Relaxed surfaces of Ba3InScO5Cu2Te2 (Cmcm)

Miller indices refer to the conventional cell with roughly a = 6.0 Å, b = 29.5 Å, c = 6.0 Å. A slab's termination, or an adsorbate's site, needn't be the most stable one. Unless it was free, the lattice is the bulk crystal's, which may come from another functional.

A (010) slab (6 Ba, 4 Cu, 2 In, 10 O, 2 Sc and 4 Te atoms), relaxed in r2SCAN with the first 12 atoms held:
28
Lattice="6.0252 0 0 0 6.0253 0 0 0 30.3962" pbc="T T F"
Ba 3.013 1.506 12.822
Ba 0 4.519 12.824
O 1.483 0.024 14.501
O 4.542 0.024 14.501
O 1.483 2.989 14.501
O 4.542 2.989 14.501
In 3.013 4.519 14.705
Sc 0 1.506 14.789
O 0 1.506 16.726
Ba 3.013 1.506 16.759
Ba 0 4.519 16.76
O 3.013 4.519 16.792
Te 0 4.519 7.665
Cu 1.226 3.293 9.57
Cu 4.8 3.293 9.57
Cu 1.226 5.745 9.57
Cu 4.8 5.745 9.57
Te 0 1.506 10.982
Te 3.013 4.519 10.985
Sc 3.013 4.519 18.681
In 0 1.506 18.912
O 1.554 3.061 19.019
O 4.471 3.061 19.019
O 1.554 5.977 19.019
O 4.471 5.977 19.019
Ba 3.013 1.506 20.652
Ba 0 4.519 20.652
Te 0 1.506 22.217

A (151) slab (18 Ba, 12 Cu, 6 In, 30 O, 6 Sc and 12 Te atoms), relaxed in r2SCAN with the first 30 atoms held:
84
Lattice="8.521 0 0 2.1301 18.0619 0 0 0 26.1218" pbc="T T F"
Ba 3.195 16.568 11.34
Ba 7.456 16.569 11.341
O 3.162 13.489 11.729
O 7.489 13.488 11.729
In 5.325 13.653 11.85
Sc 9.586 13.721 11.899
Cu 3.204 6.915 12.193
Cu 7.447 6.904 12.208
Ba 3.195 10.877 12.46
Ba 7.456 10.876 12.46
O 7.456 0.349 12.645
O 3.195 0.31 12.699
Te 3.195 4.396 13.003
Te 7.456 4.389 12.998
O 9.586 15.285 13.041
Te 1.065 8.166 13.119
Te 5.326 8.174 13.124
O 5.325 15.339 13.08
O 9.586 12.252 13.423
O 5.326 12.213 13.477
Ba 1.065 1.685 13.661
Ba 5.326 1.686 13.662
Cu 1.056 5.648 13.928
Cu 5.335 5.658 13.914
Sc 5.325 16.904 14.223
In 9.586 16.971 14.272
O 3.228 17.136 14.392
O 7.423 17.136 14.392
Ba 3.195 14.056 14.782
Ba 7.456 14.055 14.781
O 3.408 16.044 8.189
In 9.529 16.123 8.333
Ba 1.059 0.999 8.365
O 7.33 15.884 8.364
Sc 5.364 16.129 8.642
Ba 7.504 13.385 9.029
Ba 3.14 13.461 8.994
O 2.965 2.707 9.248
O 7.664 2.668 9.306
Cu 3.211 9.331 9.442
Cu 7.439 9.35 9.442
Ba 5.34 3.785 9.547
Te 3.229 6.852 9.478
Te 7.419 6.868 9.473
Te 5.315 10.741 9.471
Te 9.595 10.683 9.454
O 9.761 17.67 9.728
O 5.222 17.631 9.808
O 5.302 14.607 9.926
O 9.599 14.617 9.992
Ba 1.048 4.177 10.2
Cu 1.066 8.035 10.458
Cu 5.322 8.059 10.498
Sc 7.423 1.289 10.766
In 3.232 1.39 10.855
O 1.025 1.474 11.028
O 5.376 1.608 11.013
O 7.405 10.954 15.109
O 3.235 11.088 15.094
In 9.549 11.172 15.267
Sc 5.358 11.274 15.356
Cu 7.459 4.503 15.624
Cu 3.195 4.527 15.664
Ba 3.213 8.385 15.922
O 5.313 16.007 16.13
O 9.61 16.017 16.196
O 9.69 12.993 16.314
O 5.151 12.955 16.394
Te 1.031 5.71 16.643
Te 5.362 5.694 16.648
Ba 7.442 8.777 16.575
Te 7.466 1.821 16.65
Te 3.186 1.879 16.667
Cu 1.05 3.231 16.68
Cu 5.343 3.212 16.68
O 5.117 9.894 16.816
O 1.295 9.855 16.874
Ba 3.251 17.163 17.127
Ba 7.407 17.239 17.092
Sc 9.548 14.495 17.479
Ba 3.201 11.563 17.757
In 5.382 14.502 17.789
O 7.582 14.74 17.758
O 2.983 14.58 17.933

A (010) slab (6 Ba, 4 Cu, 2 In, 10 O, 2 Sc and 4 Te atoms), relaxed in r2SCAN with the first 9 atoms held:
28
Lattice="6.0252 0 0 0 6.0253 0 0 0 28.5961" pbc="T T F"
Ba 3.013 1.506 12.822
Ba 0 4.519 12.824
O 1.483 0.024 14.501
O 4.542 0.024 14.501
O 1.483 2.989 14.501
O 4.542 2.989 14.501
In 3.013 4.519 14.705
Sc 0 1.506 14.789
O 0 1.506 16.726
Te 3.013 1.506 7.948
Te 0 4.519 7.947
Cu 1.49 0.015 9.44
Cu 4.535 0.015 9.44
Cu 1.49 2.998 9.44
Cu 4.535 2.998 9.44
Te 0 1.506 11.096
Te 3.013 4.519 11.082
Ba 3.013 1.506 16.629
Ba 0 4.519 16.63
O 3.013 4.519 16.766
Sc 3.013 4.519 18.674
In 0 1.506 18.861
O 1.559 3.065 19.056
O 4.467 3.065 19.056
O 1.559 5.973 19.056
O 4.467 5.973 19.056
Ba 3.013 1.506 20.594
Ba 0 4.519 20.594

A (150) slab (18 Ba, 12 Cu, 6 In, 30 O, 6 Sc and 12 Te atoms), relaxed in r2SCAN with the first 36 atoms held:
84
Lattice="6.0253 0 0 0 20.9685 0 0 0 29.2295" pbc="T T F"
O 3.036 16.4 12.029
O 6.002 16.4 12.029
In 4.519 10.138 12.092
Ba 1.506 18.632 12.202
Ba 4.519 6.664 12.835
In 1.506 15.159 12.946
O 0.024 8.897 13.009
O 2.989 8.897 13.009
Te 4.519 19.879 13.49
Cu 0 1.073 13.576
Cu 3.013 1.073 13.576
Te 4.519 3.247 13.637
Ba 1.506 11.566 13.566
O 4.519 11.589 13.591
Sc 1.506 8.031 14.247
O 3.036 14.202 14.157
O 6.002 14.202 14.157
Ba 4.519 16.469 14.299
Ba 1.506 4.499 14.93
Sc 4.519 12.937 14.982
O 0.024 6.766 15.072
O 2.989 6.766 15.072
O 1.506 9.379 15.639
Te 1.506 17.722 15.592
Te 1.506 1.089 15.739
Ba 4.519 9.403 15.663
Cu 0 19.896 15.654
Cu 3.013 19.896 15.654
O 3.036 12.072 16.22
O 6.002 12.072 16.22
In 4.519 5.809 16.283
Ba 1.506 14.304 16.394
Ba 4.519 2.336 17.027
In 1.506 10.831 17.138
O 0.024 4.568 17.201
O 2.989 4.568 17.201
In 4.519 14.327 7.92
Ba 4.519 11.059 8.689
O 3.051 13.108 8.961
O 5.987 13.108 8.961
Te 4.519 3.122 9.12
Te 4.519 7.512 9.204
O 4.519 15.744 9.468
Ba 1.506 16.364 9.507
Cu 3.308 5.307 9.772
Cu 5.73 5.307 9.772
Ba 4.519 20.406 9.76
Sc 1.506 12.419 10.049
O 3.073 18.479 10.13
O 5.965 18.479 10.13
Ba 1.506 8.785 10.749
Sc 4.519 17.231 10.742
O 0.033 10.94 10.786
O 2.979 10.94 10.786
Cu 3.163 3.189 11.339
Cu 5.875 3.189 11.339
Te 1.506 1.148 11.391
Ba 4.519 13.81 11.417
Te 1.506 5.315 11.53
O 1.506 13.599 11.578
O 4.519 7.37 17.651
Te 4.519 15.654 17.699
Ba 1.506 7.158 17.813
Te 4.519 19.821 17.839
Cu 0.15 17.779 17.89
Cu 2.863 17.779 17.89
O 3.046 10.028 18.443
O 5.992 10.028 18.443
Sc 1.506 3.738 18.488
Ba 4.519 12.183 18.48
O 0.06 2.489 19.099
O 2.952 2.489 19.099
Sc 4.519 8.55 19.18
Ba 1.506 0.563 19.469
Cu 0.295 15.662 19.457
Cu 2.718 15.662 19.457
Ba 4.519 4.604 19.722
O 1.506 5.225 19.761
Te 1.506 13.456 20.025
Te 1.506 17.846 20.109
O 0.038 7.861 20.269
O 2.975 7.861 20.269
Ba 1.506 9.91 20.541
In 1.506 6.642 21.309

A (041) slab (18 Ba, 12 Cu, 6 In, 30 O, 6 Sc and 12 Te atoms), relaxed in r2SCAN with the first 34 atoms held:
84
Lattice="6.0252 0 0 -3.0126 18.9209 0 0 0 30.0465" pbc="T T F"
In 0 10.084 12.545
Te 3.013 14.836 12.528
Cu -1.519 17.002 12.692
Cu 1.519 17.002 12.692
In 3.013 4.999 12.839
Te 0 0.248 12.856
O -1.53 11.216 13.595
O 1.53 11.216 13.595
Ba 0 13.455 13.668
O 0 8.476 13.874
Ba 3.013 8.501 13.854
Ba 0 3.548 14.037
O 1.483 5.816 14.148
O 4.542 5.816 14.148
Te 0 16.762 14.844
Sc 3.013 11.939 14.921
Cu 1.494 0 15.014
Cu 4.532 0 15.014
Sc 0 6.982 15.108
Te 3.013 2.159 15.185
O -1.53 13.105 15.881
O 1.53 13.105 15.881
Ba 3.013 15.373 15.992
Ba 0 10.42 16.175
O 3.013 10.445 16.155
Ba 3.013 5.466 16.361
O 1.483 7.705 16.434
O 4.542 7.705 16.434
In 0 13.922 17.19
Te 3.013 18.673 17.173
Cu 1.494 1.919 17.337
Cu 4.532 1.919 17.337
Te 0 4.085 17.501
In 3.013 8.836 17.484
In 0 6.363 7.905
Ba 0 0.281 9.021
Ba 0 9.515 9.047
O 1.482 7.474 9.076
O 4.543 7.474 9.076
Ba 3.013 4.406 9.362
O 0 4.878 9.413
O 1.429 2.09 9.646
O 4.596 2.09 9.646
Te 0 12.938 9.947
Sc 3.013 8.043 10.245
Te 0 17.255 10.367
Sc 0 3.249 10.472
Cu -1.221 15.045 10.791
Cu 1.221 15.045 10.791
O 1.535 9.391 11.172
O 4.49 9.391 11.172
Ba 3.013 11.539 11.359
Ba 0 6.575 11.499
Ba 3.013 1.601 11.581
O 3.013 6.647 11.578
O 1.5 3.876 11.869
O 4.525 3.876 11.869
O -1.509 15.055 18.158
O 1.509 15.055 18.158
O 0 12.28 18.489
Ba 3.013 12.287 18.532
Ba 0 17.331 18.46
Ba 0 7.466 18.69
O -1.495 9.576 18.823
O 1.495 9.576 18.823
Te 3.013 1.747 19.519
Sc 3.013 15.701 19.554
Cu 1.382 3.774 19.755
Cu 4.643 3.774 19.755
Te 3.013 5.883 19.84
Sc 0 10.846 19.828
O -1.585 16.852 20.369
O 1.585 16.852 20.369
Ba 0 14.496 20.619
O 3.013 14.086 20.65
O -1.538 11.495 20.958
O 1.538 11.495 20.958
Ba 3.013 9.296 21.074
Ba 3.013 18.668 21.055
Cu 1.2 5.706 21.566
Cu 4.825 5.706 21.566
Te 0 3.427 21.909
In 3.013 12.542 22.033
Te 0 7.798 22.369
